Relaxed structures from a DFT study of P on Cu's site at the top of the slip by 1/6[11-2] on (111) in Cu (Fm-3m)

They can include metastable forms and reference structures, such as a clean host or a free molecule. Learned potentials proposed many of the starting structures, and made any amorphous part.

A guest at one site (Cu131P), relaxed in r2SCAN with the slip held:
132
Lattice="7.5852 -4.3793 0 0 8.7586 0 -0.5942 -0.343 22.775" pbc="T T T"
Cu 6.321 -3.651 0.996
Cu 2.528 -1.46 0.995
Cu 5.057 -1.46 0.996
Cu 1.264 0.73 0.992
Cu 3.793 0.729 0.992
Cu 6.321 0.729 0.995
Cu 0 2.92 0.995
Cu 2.528 2.92 0.992
Cu 5.058 2.92 0.996
Cu 1.264 5.109 0.996
Cu 3.792 5.11 0.995
Cu -0.001 7.299 0.996
Cu 5.057 -2.921 3.056
Cu 1.265 -0.729 3.058
Cu 3.792 -0.729 3.059
Cu 6.32 -0.73 3.06
Cu 0.001 1.46 3.058
Cu 2.529 1.46 3.053
Cu 5.057 1.459 3.058
Cu 1.264 3.649 3.059
Cu 3.792 3.65 3.058
Cu 6.323 3.65 3.064
Cu -0.001 5.839 3.056
Cu 2.528 5.838 3.06
Cu 3.794 -2.194 5.119
Cu 6.318 -2.192 5.118
Cu 0.005 0.003 5.13
Cu 2.528 0.001 5.125
Cu 5.055 0.001 5.127
Cu 1.264 2.189 5.125
Cu 3.795 2.191 5.122
Cu 6.323 2.19 5.123
Cu -0.003 4.383 5.119
Cu 2.528 4.378 5.127
Cu 5.058 4.381 5.123
Cu 1.261 6.567 5.118
Cu 6.326 -3.644 7.191
Cu 2.526 -1.483 7.172
Cu 5.05 -1.463 7.185
Cu 1.266 0.731 7.199
Cu 3.796 0.733 7.188
Cu 6.315 0.736 7.194
Cu -0.022 2.929 7.172
Cu 2.533 2.921 7.188
Cu 5.076 2.931 7.184
Cu 1.258 5.105 7.185
Cu 3.795 5.101 7.194
Cu 0.007 7.3 7.191
Cu 3.796 -0.738 9.242
P 2.513 1.451 9.213
Cu 1.259 3.656 9.242
Cu 5.063 -2.92 9.26
Cu 1.27 -0.723 9.271
Cu 6.32 -0.726 9.26
Cu 0.009 1.461 9.271
Cu 5.047 1.465 9.275
Cu 3.792 3.638 9.275
Cu 6.324 3.651 9.267
Cu 0.002 5.845 9.26
Cu 2.531 5.837 9.26
Cu 3.191 0.41 11.334
Cu 1.95 2.559 11.334
Cu 4.454 -1.79 11.381
Cu 6.982 -1.808 11.39
Cu 0.628 0.363 11.429
Cu 5.736 0.385 11.394
Cu 4.507 2.602 11.43
Cu 6.994 2.567 11.39
Cu 0.677 4.752 11.381
Cu 3.202 4.775 11.394
Cu 5.72 4.773 11.39
Cu 1.925 6.951 11.39
Cu 3.194 -1.063 13.433
Cu 1.936 1.118 13.438
Cu 4.459 1.114 13.443
Cu 0.676 3.298 13.433
Cu 3.194 3.304 13.443
Cu 6.985 -3.259 13.466
Cu 5.726 -1.073 13.453
Cu 6.995 1.113 13.454
Cu 5.736 3.311 13.474
Cu 1.933 5.495 13.453
Cu 4.462 5.502 13.454
Cu 0.67 7.678 13.466
Cu 5.726 -2.532 15.52
Cu 1.936 -0.341 15.514
Cu 4.461 -0.344 15.509
Cu 6.995 -0.347 15.508
Cu 0.673 1.847 15.514
Cu 3.199 1.847 15.514
Cu 5.725 1.842 15.515
Cu 1.933 4.035 15.509
Cu 4.458 4.037 15.515
Cu 6.993 4.038 15.525
Cu 0.67 6.225 15.52
Cu 3.197 6.231 15.508
Cu 4.461 -1.802 17.577
Cu 6.992 -1.803 17.578
Cu 0.672 0.388 17.582
Cu 3.2 0.387 17.578
Cu 5.726 0.384 17.575
Cu 1.935 2.577 17.578
Cu 4.463 2.577 17.578
Cu 6.99 2.576 17.579
Cu 0.67 4.765 17.577
Cu 3.196 4.767 17.575
Cu 5.726 4.765 17.579
Cu 1.935 6.957 17.578
Cu 6.99 -3.263 19.643
Cu 3.199 -1.073 19.642
Cu 5.727 -1.074 19.642
Cu 1.936 1.118 19.642
Cu 4.464 1.116 19.641
Cu 6.991 1.116 19.64
Cu 0.67 3.307 19.642
Cu 3.199 3.308 19.641
Cu 5.726 3.306 19.643
Cu 1.933 5.497 19.642
Cu 4.462 5.496 19.64
Cu 0.669 7.685 19.643
Cu 5.726 -2.533 21.707
Cu 1.934 -0.343 21.704
Cu 4.463 -0.344 21.705
Cu 6.991 -0.343 21.705
Cu 0.67 1.847 21.704
Cu 3.2 1.847 21.705
Cu 5.727 1.846 21.706
Cu 1.934 4.037 21.705
Cu 4.462 4.036 21.706
Cu 6.99 4.036 21.706
Cu 0.669 6.226 21.707
Cu 3.198 6.226 21.705

A guest at one site (Cu131P), relaxed in r2SCAN with the slip held:
132
Lattice="7.5852 -4.3793 0 0 8.7586 0 -0.5942 -0.343 22.775" pbc="T T T"
Cu 6.321 -3.649 0.992
Cu 2.528 -1.46 0.993
Cu 5.056 -1.459 0.995
Cu 1.264 0.73 0.985
Cu 3.793 0.73 0.992
Cu 6.321 0.73 0.989
Cu 0 2.919 0.993
Cu 2.528 2.92 0.992
Cu 5.058 2.92 0.996
Cu 1.264 5.108 0.995
Cu 3.793 5.109 0.989
Cu 0 7.299 0.992
Cu 5.053 -2.919 3.053
Cu 1.264 -0.73 3.057
Cu 3.79 -0.729 3.061
Cu 6.319 -0.726 3.054
Cu 0 1.459 3.057
Cu 2.528 1.46 3.056
Cu 5.061 1.46 3.054
Cu 1.264 3.647 3.061
Cu 3.795 3.653 3.054
Cu 6.324 3.651 3.061
Cu -0.002 5.836 3.053
Cu 2.53 5.835 3.054
Cu 3.785 -2.189 5.124
Cu 6.302 -2.179 5.107
Cu 0.002 0.001 5.126
Cu 2.526 0.001 5.124
Cu 5.052 0.006 5.124
Cu 1.264 2.187 5.124
Cu 3.811 2.2 5.106
Cu 6.329 2.192 5.124
Cu -0.003 4.372 5.124
Cu 2.531 4.372 5.124
Cu 5.062 4.385 5.124
Cu 1.264 6.548 5.107
Cu 6.322 -3.649 7.193
Cu 2.528 -1.459 7.192
Cu 5.057 -1.46 7.193
P 1.268 0.732 7.201
Cu 3.79 0.729 7.193
Cu 6.32 0.731 7.192
Cu 0.001 2.919 7.192
Cu 2.527 2.918 7.193
Cu 5.057 2.919 7.191
Cu 1.264 5.109 7.193
Cu 3.793 5.107 7.192
Cu 0.001 7.3 7.193
Cu 5.062 -2.923 9.264
Cu 1.264 -0.729 9.262
Cu 3.812 -0.739 9.281
Cu 6.33 -0.729 9.26
Cu 0 1.459 9.262
Cu 2.524 1.457 9.264
Cu 5.05 1.454 9.262
Cu 3.785 3.646 9.262
Cu 6.3 3.637 9.279
Cu 1.266 3.671 9.281
Cu -0.001 5.845 9.264
Cu 2.534 5.846 9.26
Cu 4.465 -1.807 11.394
Cu 6.993 -1.805 11.379
Cu 0.671 0.387 11.385
Cu 3.198 0.388 11.385
Cu 5.728 0.386 11.384
Cu 1.935 2.575 11.385
Cu 4.462 2.576 11.385
Cu 6.99 2.576 11.388
Cu 0.667 4.77 11.394
Cu 3.199 4.768 11.384
Cu 5.726 4.766 11.388
Cu 1.933 6.959 11.379
Cu 3.197 -1.073 13.449
Cu 5.729 -1.073 13.448
Cu 0.669 3.306 13.449
Cu 5.727 3.306 13.45
Cu 1.936 5.498 13.448
Cu 6.991 -3.262 13.451
Cu 1.935 1.117 13.455
Cu 4.462 1.116 13.45
Cu 6.991 1.118 13.453
Cu 3.197 3.306 13.45
Cu 4.464 5.495 13.453
Cu 0.67 7.685 13.451
Cu 5.727 -2.532 15.514
Cu 1.935 -0.344 15.515
Cu 4.462 -0.344 15.512
Cu 6.991 -0.343 15.512
Cu 0.669 1.847 15.515
Cu 3.199 1.847 15.515
Cu 5.726 1.847 15.512
Cu 1.933 4.036 15.512
Cu 4.463 4.035 15.512
Cu 6.991 4.036 15.515
Cu 0.671 6.225 15.514
Cu 3.199 6.226 15.512
Cu 4.463 -1.804 17.577
Cu 6.991 -1.802 17.577
Cu 0.67 0.387 17.577
Cu 3.199 0.387 17.576
Cu 5.726 0.387 17.575
Cu 1.934 2.577 17.576
Cu 4.463 2.576 17.577
Cu 6.991 2.576 17.577
Cu 0.669 4.766 17.577
Cu 3.198 4.766 17.575
Cu 5.726 4.766 17.577
Cu 1.935 6.955 17.577
Cu 6.991 -3.262 19.639
Cu 3.199 -1.073 19.639
Cu 5.727 -1.073 19.64
Cu 1.935 1.117 19.639
Cu 4.463 1.116 19.64
Cu 6.99 1.117 19.641
Cu 0.67 3.307 19.639
Cu 3.198 3.307 19.64
Cu 5.726 3.306 19.64
Cu 1.934 5.496 19.64
Cu 4.462 5.495 19.641
Cu 0.67 7.685 19.639
Cu 5.727 -2.533 21.704
Cu 1.935 -0.344 21.701
Cu 4.463 -0.344 21.704
Cu 6.992 -0.343 21.704
Cu 0.67 1.848 21.701
Cu 3.198 1.847 21.704
Cu 5.725 1.847 21.705
Cu 1.934 4.037 21.704
Cu 4.462 4.035 21.705
Cu 6.99 4.036 21.701
Cu 0.67 6.227 21.704
Cu 3.199 6.226 21.704

A guest at one site (Cu131P), relaxed in r2SCAN with the slip held:
132
Lattice="7.5852 -4.3793 0 0 8.7586 0 -0.5942 -0.343 22.775" pbc="T T T"
Cu 6.321 -3.649 0.991
Cu 2.526 -1.458 0.994
Cu 5.054 -1.457 0.989
Cu 1.264 0.73 0.99
Cu 3.796 0.73 0.988
Cu 6.319 0.727 0.988
Cu 0 2.917 0.994
Cu 2.531 2.923 0.988
Cu 5.06 2.921 0.994
Cu 1.266 5.106 0.989
Cu 3.789 5.109 0.988
Cu 0 7.299 0.991
Cu 5.039 -2.909 3.042
Cu 2.546 1.47 3.041
Cu 0 5.818 3.042
Cu 1.263 -0.729 3.058
Cu 3.788 -0.724 3.058
Cu 6.318 -0.736 3.058
Cu 0 1.458 3.058
Cu 5.064 1.461 3.058
Cu 1.267 3.642 3.058
Cu 3.797 3.655 3.058
Cu 6.322 3.65 3.058
Cu 2.522 5.84 3.058
Cu 3.793 -2.19 5.127
Cu 6.322 -2.191 5.128
P 0 0 5.129
Cu 2.527 0 5.127
Cu 5.056 0.001 5.128
Cu 1.264 2.189 5.127
Cu 3.792 2.189 5.127
Cu 6.321 2.191 5.127
Cu 0 4.38 5.127
Cu 2.529 4.379 5.128
Cu 5.058 4.379 5.127
Cu 1.264 6.57 5.128
Cu 6.323 -3.65 7.196
Cu 2.547 -1.47 7.213
Cu 5.064 -1.461 7.196
Cu 1.263 0.729 7.196
Cu 3.788 0.724 7.196
Cu 6.318 0.737 7.196
Cu 0 2.941 7.213
Cu 2.521 2.918 7.196
Cu 5.038 2.909 7.212
Cu 1.267 5.116 7.196
Cu 3.797 5.103 7.196
Cu 0 7.3 7.196
Cu 5.059 -2.921 9.261
Cu 1.264 -0.73 9.264
Cu 3.797 -0.729 9.267
Cu 6.32 -0.726 9.266
Cu 0 1.46 9.264
Cu 2.525 1.458 9.261
Cu 5.054 1.456 9.267
Cu 3.788 3.649 9.267
Cu 6.321 3.649 9.264
Cu 1.267 3.653 9.267
Cu 0 5.842 9.261
Cu 2.531 5.836 9.266
Cu 4.464 -1.804 11.383
Cu 6.991 -1.803 11.383
Cu 0.67 0.387 11.389
Cu 3.197 0.387 11.386
Cu 5.727 0.388 11.387
Cu 1.933 2.575 11.386
Cu 4.463 2.577 11.383
Cu 6.991 2.576 11.386
Cu 0.67 4.768 11.383
Cu 3.2 4.766 11.387
Cu 5.726 4.766 11.386
Cu 1.934 6.956 11.383
Cu 3.198 -1.074 13.448
Cu 5.727 -1.073 13.448
Cu 4.462 1.118 13.448
Cu 6.992 1.116 13.45
Cu 0.669 3.306 13.448
Cu 3.199 3.306 13.448
Cu 1.934 5.496 13.448
Cu 4.463 5.497 13.45
Cu 6.99 -3.262 13.451
Cu 1.934 1.117 13.451
Cu 5.727 3.306 13.451
Cu 0.67 7.685 13.451
Cu 5.727 -2.532 15.512
Cu 1.935 -0.343 15.512
Cu 4.462 -0.343 15.51
Cu 6.991 -0.343 15.512
Cu 0.67 1.847 15.512
Cu 3.198 1.847 15.512
Cu 5.727 1.846 15.512
Cu 1.934 4.036 15.51
Cu 4.462 4.037 15.512
Cu 6.991 4.036 15.512
Cu 0.671 6.225 15.512
Cu 3.198 6.225 15.512
Cu 4.463 -1.803 17.575
Cu 6.991 -1.802 17.574
Cu 0.671 0.387 17.574
Cu 3.199 0.386 17.575
Cu 5.726 0.387 17.576
Cu 1.934 2.577 17.575
Cu 4.462 2.576 17.574
Cu 6.991 2.576 17.574
Cu 0.67 4.766 17.575
Cu 3.198 4.766 17.576
Cu 5.727 4.766 17.574
Cu 1.935 6.955 17.574
Cu 6.991 -3.261 19.636
Cu 3.199 -1.074 19.639
Cu 5.727 -1.073 19.639
Cu 1.934 1.117 19.639
Cu 4.462 1.117 19.639
Cu 6.991 1.117 19.638
Cu 0.669 3.307 19.639
Cu 3.198 3.305 19.639
Cu 5.726 3.306 19.636
Cu 1.935 5.496 19.639
Cu 4.463 5.496 19.638
Cu 0.671 7.685 19.636
Cu 5.727 -2.533 21.702
Cu 1.934 -0.343 21.702
Cu 4.463 -0.343 21.699
Cu 6.991 -0.344 21.704
Cu 0.67 1.847 21.702
Cu 3.199 1.847 21.705
Cu 5.727 1.847 21.701
Cu 1.934 4.036 21.699
Cu 4.463 4.036 21.701
Cu 6.991 4.036 21.695
Cu 0.67 6.226 21.702
Cu 3.198 6.226 21.704

A guest at one site (Cu131P), relaxed in r2SCAN with the slip held:
132
Lattice="7.5852 -4.3793 0 0 8.7586 0 -0.5942 -0.343 22.775" pbc="T T T"
Cu 6.322 -3.649 0.997
Cu 2.528 -1.459 0.997
Cu 5.057 -1.46 0.997
P 1.264 0.73 0.997
Cu 3.792 0.73 0.997
Cu 6.321 0.731 0.997
Cu 0.001 2.919 0.997
Cu 2.528 2.919 0.997
Cu 5.057 2.92 0.997
Cu 1.264 5.109 0.997
Cu 3.793 5.109 0.997
Cu 0.001 7.3 0.997
Cu 5.061 -2.925 3.067
Cu 1.264 -0.728 3.066
Cu 3.811 -0.74 3.083
Cu 6.328 -0.731 3.066
Cu 0.002 1.459 3.066
Cu 2.527 1.459 3.066
Cu 5.052 1.454 3.066
Cu 3.786 3.648 3.066
Cu 6.303 3.639 3.083
Cu 1.264 3.67 3.083
Cu -0.003 5.846 3.067
Cu 2.531 5.845 3.066
Cu 3.795 -2.193 5.135
Cu 6.323 -2.191 5.13
Cu 0 0 5.134
Cu 2.529 0 5.133
Cu 5.06 0 5.136
Cu 1.264 2.19 5.133
Cu 3.79 2.188 5.13
Cu 6.319 2.187 5.136
Cu -0.002 4.383 5.135
Cu 2.53 4.382 5.136
Cu 5.053 4.379 5.136
Cu 1.264 6.572 5.13
Cu 6.321 -3.649 7.197
Cu 2.528 -1.459 7.196
Cu 5.058 -1.46 7.194
Cu 1.265 0.73 7.204
Cu 3.793 0.73 7.197
Cu 6.321 0.73 7.199
Cu 0 2.919 7.196
Cu 2.528 2.92 7.197
Cu 5.056 2.919 7.193
Cu 1.264 5.11 7.194
Cu 3.793 5.109 7.199
Cu 0 7.299 7.197
Cu 5.057 -2.919 9.261
Cu 1.264 -0.731 9.263
Cu 3.793 -0.73 9.261
Cu 6.321 -0.731 9.26
Cu -0.001 1.46 9.263
Cu 2.53 1.461 9.263
Cu 5.057 1.461 9.26
Cu 1.264 3.649 9.261
Cu 3.794 3.649 9.26
Cu 6.32 3.649 9.261
Cu 0 5.838 9.261
Cu 2.528 5.839 9.26
Cu 4.463 -1.803 11.382
Cu 6.991 -1.801 11.382
Cu 0.671 0.387 11.382
Cu 3.199 0.386 11.381
Cu 5.726 0.387 11.379
Cu 1.934 2.577 11.381
Cu 4.462 2.576 11.381
Cu 6.991 2.576 11.381
Cu 0.67 4.767 11.382
Cu 3.198 4.766 11.379
Cu 5.727 4.766 11.381
Cu 1.935 6.955 11.382
Cu 6.991 -3.262 13.444
Cu 3.199 -1.073 13.445
Cu 5.727 -1.073 13.446
Cu 1.935 1.117 13.445
Cu 4.463 1.116 13.446
Cu 6.99 1.117 13.446
Cu 0.67 3.307 13.445
Cu 3.198 3.307 13.446
Cu 5.726 3.306 13.445
Cu 1.935 5.496 13.446
Cu 4.462 5.495 13.446
Cu 0.67 7.685 13.444
Cu 5.727 -2.533 15.508
Cu 1.935 -0.344 15.506
Cu 4.463 -0.344 15.509
Cu 6.992 -0.343 15.509
Cu 0.67 1.848 15.506
Cu 3.199 1.847 15.508
Cu 5.726 1.847 15.509
Cu 1.934 4.037 15.509
Cu 4.462 4.035 15.509
Cu 6.99 4.036 15.505
Cu 0.67 6.226 15.508
Cu 3.199 6.226 15.509
Cu 4.462 -1.803 17.574
Cu 6.991 -1.803 17.571
Cu 0.67 0.387 17.564
Cu 3.199 0.387 17.571
Cu 5.727 0.387 17.568
Cu 1.934 2.577 17.571
Cu 4.463 2.577 17.575
Cu 6.991 2.576 17.57
Cu 0.67 4.765 17.574
Cu 3.198 4.766 17.568
Cu 5.727 4.766 17.57
Cu 1.934 6.956 17.571
Cu 6.991 -3.263 19.635
Cu 3.196 -1.072 19.639
Cu 5.725 -1.07 19.633
Cu 1.934 1.117 19.635
Cu 4.466 1.117 19.633
Cu 6.989 1.114 19.633
Cu 0.67 3.304 19.639
Cu 3.201 3.309 19.633
Cu 5.73 3.308 19.639
Cu 1.936 5.492 19.633
Cu 4.459 5.496 19.633
Cu 0.67 7.686 19.635
Cu 5.709 -2.522 21.686
Cu 1.933 -0.342 21.702
Cu 4.458 -0.337 21.702
Cu 6.989 -0.349 21.702
Cu 0.67 1.845 21.702
Cu 5.734 1.848 21.702
Cu 3.216 1.857 21.686
Cu 1.937 4.029 21.702
Cu 4.468 4.042 21.702
Cu 6.992 4.037 21.703
Cu 0.67 6.205 21.686
Cu 3.192 6.227 21.702

A guest at one site (Cu131P), relaxed in r2SCAN with the slip held:
132
Lattice="7.5852 -4.3793 0 0 8.7586 0 -0.5942 -0.343 22.775" pbc="T T T"
Cu 6.314 -3.651 1.001
Cu 2.526 -1.453 1.001
Cu 5.059 -1.453 1.001
Cu 1.246 0.719 1.018
Cu 3.793 0.731 1.001
Cu 6.339 0.719 1.018
Cu 0.005 2.914 1.001
Cu 2.53 2.919 1.001
Cu 5.056 2.919 1.001
Cu 1.271 5.108 1.001
Cu 3.793 5.13 1.018
Cu -0.005 7.293 1.001
Cu 5.059 -2.916 3.071
Cu 1.262 -0.733 3.071
Cu 3.792 -0.727 3.065
Cu 6.323 -0.733 3.07
Cu -0.004 1.459 3.071
Cu 2.528 1.46 3.069
Cu 5.057 1.46 3.068
Cu 1.267 3.648 3.065
Cu 3.793 3.65 3.068
Cu 6.318 3.648 3.065
Cu 0.004 5.839 3.071
Cu 2.527 5.843 3.07
Cu 3.793 -2.189 5.129
Cu 6.321 -2.19 5.135
Cu -0.001 -0.001 5.129
Cu 2.528 0 5.132
Cu 5.057 0 5.132
Cu 1.264 2.19 5.132
Cu 3.793 2.19 5.139
Cu 6.321 2.19 5.133
Cu 0.001 4.379 5.129
Cu 2.529 4.379 5.132
Cu 5.057 4.379 5.133
Cu 1.264 6.569 5.135
Cu 6.322 -3.65 7.194
Cu 2.529 -1.46 7.194
Cu 5.056 -1.46 7.194
Cu 1.264 0.73 7.194
Cu 3.793 0.729 7.197
Cu 6.321 0.73 7.195
Cu 0 2.92 7.194
Cu 2.527 2.92 7.197
Cu 5.058 2.92 7.197
Cu 1.264 5.109 7.194
Cu 3.793 5.109 7.195
Cu 0 7.3 7.194
Cu 5.057 -2.919 9.258
Cu 1.265 -0.73 9.259
Cu 3.793 -0.731 9.26
Cu 6.321 -0.73 9.259
Cu 0 1.46 9.259
Cu 2.528 1.459 9.259
Cu 5.057 1.459 9.26
Cu 3.792 3.65 9.26
Cu 6.322 3.65 9.26
Cu 1.264 3.65 9.26
Cu 0 5.839 9.258
Cu 2.528 5.839 9.259
Cu 4.463 -1.803 11.379
Cu 6.991 -1.803 11.38
Cu 0.669 0.386 11.378
Cu 3.199 0.387 11.378
Cu 5.727 0.386 11.378
Cu 1.934 2.577 11.378
Cu 4.463 2.577 11.379
Cu 6.991 2.576 11.379
Cu 0.67 4.767 11.379
Cu 3.198 4.767 11.378
Cu 5.726 4.766 11.379
Cu 1.934 6.956 11.38
Cu 6.991 -3.264 13.444
Cu 3.198 -1.073 13.443
Cu 5.727 -1.072 13.444
Cu 1.933 1.116 13.441
Cu 4.464 1.116 13.441
Cu 6.991 1.116 13.444
Cu 0.67 3.306 13.443
Cu 3.198 3.308 13.441
Cu 5.727 3.306 13.444
Cu 1.935 5.496 13.444
Cu 4.462 5.497 13.444
Cu 0.669 7.686 13.444
Cu 5.727 -2.533 15.503
Cu 1.934 -0.343 15.505
Cu 4.462 -0.343 15.506
Cu 6.99 -0.343 15.509
Cu 0.67 1.847 15.505
Cu 3.198 1.846 15.499
Cu 5.727 1.847 15.506
Cu 1.934 4.036 15.506
Cu 4.463 4.036 15.506
Cu 6.992 4.037 15.509
Cu 0.67 6.226 15.503
Cu 3.198 6.225 15.509
Cu 4.464 -1.806 17.568
Cu 6.987 -1.803 17.568
Cu 0.673 0.389 17.574
Cu 3.198 0.387 17.57
Cu 5.724 0.388 17.573
Cu 1.934 2.576 17.57
Cu 4.463 2.576 17.569
Cu 6.995 2.577 17.568
Cu 0.668 4.769 17.568
Cu 3.198 4.763 17.573
Cu 5.729 4.769 17.568
Cu 1.932 6.953 17.568
Cu 6.996 -3.257 19.637
Cu 3.198 -1.094 19.621
Cu 5.72 -1.072 19.637
Cu 1.935 1.117 19.638
Cu 4.461 1.117 19.637
Cu 6.986 1.123 19.637
Cu 0.652 3.317 19.621
Cu 3.198 3.305 19.637
Cu 5.745 3.317 19.621
Cu 1.932 5.49 19.637
Cu 4.465 5.489 19.637
Cu 0.677 7.687 19.637
Cu 5.727 -2.533 21.707
Cu 1.935 -0.342 21.707
Cu 4.462 -0.342 21.707
Cu 6.991 -0.343 21.707
Cu 0.671 1.847 21.707
P 3.198 1.847 21.707
Cu 5.726 1.846 21.707
Cu 1.935 4.036 21.707
Cu 4.462 4.035 21.707
Cu 6.991 4.036 21.707
Cu 0.67 6.227 21.707
Cu 3.198 6.226 21.707
